Relaxed point defects in Hf3Ti3C2N3 (P1)

Each is one defect in a periodic cell, named by the atoms that it adds and removes. Nearby atoms may have rearranged, and its site needn't be the most stable one. Unless it was free, the lattice is the bulk crystal's, which may come from another functional.

Cu in place of one Hf atom (C12CuHf17N18Ti18), relaxed in r2SCAN:
66
Lattice="-2.7717 7.6709 4.7369 -0.0109 0.0498 -9.4766 -10.7742 -0.0015 -0.0021" pbc="T T T"
Hf -5.393 0.053 -9.466
C -0.89 1.33 -7.858
C -6.28 1.347 -7.848
Hf -4.426 2.674 -7.837
Ti -8.017 0.045 -7.721
Cu -9.99 2.52 -7.687
Ti -10.721 0.137 -6.431
Ti -5.334 0.134 -6.411
Ti -7.143 2.579 -6.428
Ti -1.696 2.576 -6.438
N -8.866 1.286 -6.295
N -3.511 1.34 -6.333
C -10.768 3.941 -6.346
C -5.36 3.933 -6.341
N -0.839 1.373 -4.772
Hf -9.888 2.587 -4.798
N -9.875 6.486 -4.762
N -4.491 6.514 -4.756
Hf -7.914 0.1 -4.708
Hf -2.546 0.122 -4.741
N -6.23 1.359 -4.739
Hf -4.51 2.589 -4.738
Hf -6.193 5.25 -4.745
Hf -11.587 5.266 -4.746
C -10.768 3.88 -3.15
Hf -10.661 0.09 -3.096
Hf -5.279 0.069 -3.083
N -8.882 1.368 -3.127
N -3.494 1.371 -3.107
C -5.389 3.88 -3.111
Hf -8.939 5.219 -3.103
Hf -3.549 5.218 -3.109
N -12.534 6.529 -3.131
N -7.146 6.495 -3.112
Ti -7.128 2.549 -3.012
Ti -1.736 2.56 -3.036
Ti -5.4 7.679 -3.02
Ti -9.859 2.69 -1.703
Ti -4.462 2.67 -1.68
Ti -11.636 5.124 -1.71
Ti -6.239 5.103 -1.672
C -6.233 1.337 -1.592
C -0.828 1.36 -1.597
N -8.045 3.864 -1.582
N -2.643 3.877 -1.599
C -9.879 6.467 -1.597
C -4.494 6.473 -1.606
N -10.824 4.004 -0.124
Hf -10.755 0.041 0.012
Hf -7.114 2.66 0.039
Hf -1.643 2.686 -0.002
N -5.376 3.898 -0.016
Hf -9.054 5.078 0.02
Hf -3.641 5.128 -0.007
N -7.989 3.904 1.626
N -2.612 3.904 1.619
C -9.882 6.396 1.625
C -4.494 6.426 1.62
Ti -11.606 5.069 1.702
Ti -6.22 5.105 1.706
Ti -8.958 5.154 3.017
Ti -3.569 5.221 3.041
N -12.534 6.417 3.137
N -7.15 6.407 3.148
Ti -10.74 7.64 3.087
Ti -5.353 7.653 3.069

Cu in place of one Ti atom (C12CuHf18N18Ti17), relaxed in r2SCAN:
66
Lattice="-2.7717 7.6709 4.7369 -0.0109 0.0498 -9.4766 -10.7742 -0.0015 -0.0021" pbc="T T T"
Hf -10.774 0.049 -9.473
C -6.263 1.34 -7.859
C -0.879 1.339 -7.851
Hf -9.82 2.668 -7.838
Hf -4.426 2.67 -7.85
Ti -7.121 2.592 -6.455
Ti -10.725 0.126 -6.422
Ti -5.342 0.136 -6.419
Ti -1.754 2.55 -6.416
N -3.524 1.331 -6.332
N -8.904 1.371 -6.321
C -10.833 3.883 -6.328
C -5.38 3.932 -6.345
N -6.235 1.36 -4.752
Hf -6.217 5.262 -4.765
Hf -7.944 0.141 -4.747
Hf -2.555 0.11 -4.733
N -0.858 1.369 -4.747
Hf -9.917 2.609 -4.745
Hf -4.519 2.589 -4.745
Hf -11.583 5.269 -4.729
N -4.498 6.492 -4.749
Hf -8.179 7.698 -4.743
N -9.956 6.588 -4.638
Hf -5.28 0.035 -3.076
Hf -10.671 0.085 -3.097
N -8.886 1.362 -3.117
N -3.503 1.352 -3.117
Ti -7.12 2.549 -3.056
C -10.77 3.892 -3.12
C -5.387 3.875 -3.124
Hf -8.949 5.227 -3.095
Hf -3.551 5.206 -3.105
N -12.539 6.492 -3.106
N -7.155 6.486 -3.122
Ti -1.74 2.551 -3.026
Ti -10.786 7.691 -3.005
Ti -5.386 7.677 -3.025
Ti -9.836 2.677 -1.695
Ti -4.458 2.652 -1.703
Ti -11.625 5.108 -1.665
Ti -6.239 5.106 -1.684
C -6.224 1.316 -1.612
C -0.828 1.346 -1.6
N -8.03 3.879 -1.592
N -2.636 3.881 -1.595
C -9.88 6.468 -1.578
C -4.497 6.465 -1.606
Hf -7.046 2.639 -0.039
Hf -1.68 2.657 -0.001
N -10.751 3.912 0.001
N -5.357 3.896 -0.03
Hf -9.024 5.125 0.034
Hf -3.636 5.127 -0.002
N -7.964 3.843 1.559
N -2.627 3.901 1.622
C -9.941 6.446 1.598
C -4.504 6.422 1.621
Ti -11.632 5.093 1.733
Ti -6.253 5.098 1.717
Cu -9.156 5.045 2.976
Ti -3.586 5.214 3.048
N -12.532 6.419 3.146
Ti -10.732 7.638 3.061
Ti -5.327 7.669 3.072
N -7.079 6.455 3.152

Cu in place of one C atom (C11CuHf18N18Ti18), relaxed in r2SCAN:
66
Lattice="-2.7717 7.6709 4.7369 -0.0109 0.0498 -9.4766 -10.7742 -0.0015 -0.0021" pbc="T T T"
C -0.871 1.338 -7.858
Cu -6.364 1.315 -7.804
Hf -9.781 2.65 -7.847
Ti -10.748 0.128 -6.418
Ti -1.712 2.561 -6.41
C -10.759 3.919 -6.355
N -8.936 1.324 -6.313
N -3.507 1.339 -6.332
C -5.354 3.945 -6.341
Ti -7.211 2.729 -6.242
Hf -7.937 0.123 -4.753
N -0.856 1.363 -4.755
Hf -11.606 5.225 -4.756
N -9.895 6.473 -4.776
N -4.5 6.493 -4.76
Hf -2.552 0.112 -4.735
N -6.25 1.384 -4.729
Hf -9.918 2.589 -4.734
Hf -4.516 2.589 -4.75
Hf -6.192 5.246 -4.739
Hf -10.672 0.076 -3.102
Hf -5.291 0.092 -3.117
N -8.894 1.358 -3.11
N -3.495 1.364 -3.111
C -10.781 3.873 -3.123
C -5.382 3.876 -3.114
Hf -8.951 5.22 -3.117
Hf -3.559 5.196 -3.109
N -12.572 6.45 -3.106
N -7.134 6.471 -3.119
Ti -7.126 2.542 -3.049
Ti -1.746 2.549 -3.028
Ti -10.927 7.572 -3.022
Ti -5.395 7.686 -3.037
Ti -9.855 2.67 -1.692
Ti -4.458 2.666 -1.679
Ti -11.634 5.081 -1.667
Ti -6.227 5.121 -1.684
C -6.235 1.342 -1.603
C -0.843 1.336 -1.603
N -8.037 3.895 -1.627
N -2.646 3.869 -1.598
C -9.902 6.452 -1.603
C -4.489 6.47 -1.609
Ti -7.982 7.679 -1.563
Hf -7.098 2.757 -0.095
Hf -1.676 2.65 -0.008
N -10.754 3.901 -0.021
N -5.357 3.927 -0.025
Hf -9.044 5.14 -0.005
Hf -3.626 5.143 -0.01
Hf -4.332 2.671 1.633
N -8.028 3.942 1.623
N -2.609 3.92 1.63
C -9.91 6.425 1.621
C -4.505 6.422 1.617
Ti -11.633 5.091 1.702
Ti -6.239 5.09 1.707
Ti -8.988 5.209 3.043
Ti -3.584 5.22 3.057
N -12.541 6.411 3.133
N -7.148 6.409 3.119
Ti -10.748 7.654 3.084
Ti -5.357 7.651 3.061
Hf -8.099 7.601 4.651
Hf -2.772 7.665 4.732

Cu in place of one N atom (C12CuHf18N17Ti18), relaxed in r2SCAN:
66
Lattice="-2.7717 7.6709 4.7369 -0.0109 0.0498 -9.4766 -10.7742 -0.0015 -0.0021" pbc="T T T"
Hf -5.37 0.058 -9.468
C -6.249 1.314 -7.855
C -0.906 1.325 -7.851
Hf -9.908 2.596 -7.874
Hf -4.438 2.669 -7.847
Ti -10.728 0.11 -6.423
Ti -5.321 0.102 -6.43
Ti -1.739 2.58 -6.405
N -8.92 1.306 -6.336
N -3.52 1.319 -6.333
Ti -7.049 2.385 -6.271
C -10.796 3.931 -6.341
C -5.337 3.928 -6.348
N -0.846 1.38 -4.755
Hf -9.881 2.615 -4.767
Hf -6.24 5.215 -4.787
N -4.519 6.485 -4.755
Hf -7.974 0.085 -4.728
Hf -2.543 0.125 -4.749
N -6.213 1.305 -4.737
Hf -4.494 2.582 -4.741
Hf -11.638 5.241 -4.733
N -9.938 6.547 -4.727
Hf -5.287 0.041 -3.111
Hf -10.669 0.096 -3.108
N -8.889 1.373 -3.12
N -3.498 1.36 -3.119
Ti -7.125 2.548 -3.05
C -10.79 3.874 -3.122
C -5.385 3.874 -3.128
Hf -8.948 5.208 -3.117
Hf -3.573 5.207 -3.118
N -12.557 6.488 -3.117
N -7.148 6.478 -3.12
Ti -1.733 2.553 -3.038
Ti -10.777 7.679 -3.044
Ti -5.395 7.672 -3.033
Ti -9.854 2.675 -1.679
Ti -4.446 2.671 -1.703
Ti -11.655 5.098 -1.689
Ti -6.242 5.1 -1.666
C -6.214 1.337 -1.623
C -0.848 1.343 -1.61
N -8.033 3.87 -1.613
N -2.65 3.87 -1.615
C -9.909 6.459 -1.618
C -4.495 6.468 -1.615
Hf -7.034 2.613 -0.077
Hf -9.095 5.152 -0.073
Hf -1.716 2.642 -0.016
N -10.794 3.902 -0.028
N -5.336 3.905 -0.035
Hf -3.603 5.14 -0.022
N -2.631 3.899 1.623
Ti -6.076 5.216 1.645
C -9.936 6.433 1.627
C -4.454 6.445 1.619
Ti -11.644 5.085 1.704
Cu -7.936 3.973 1.861
Ti -3.564 5.2 3.054
N -12.556 6.428 3.147
Ti -10.779 7.674 3.063
Ti -5.357 7.666 3.065
Ti -9.117 5.362 3.218
N -7.128 6.459 3.153
Hf -2.779 7.665 4.731
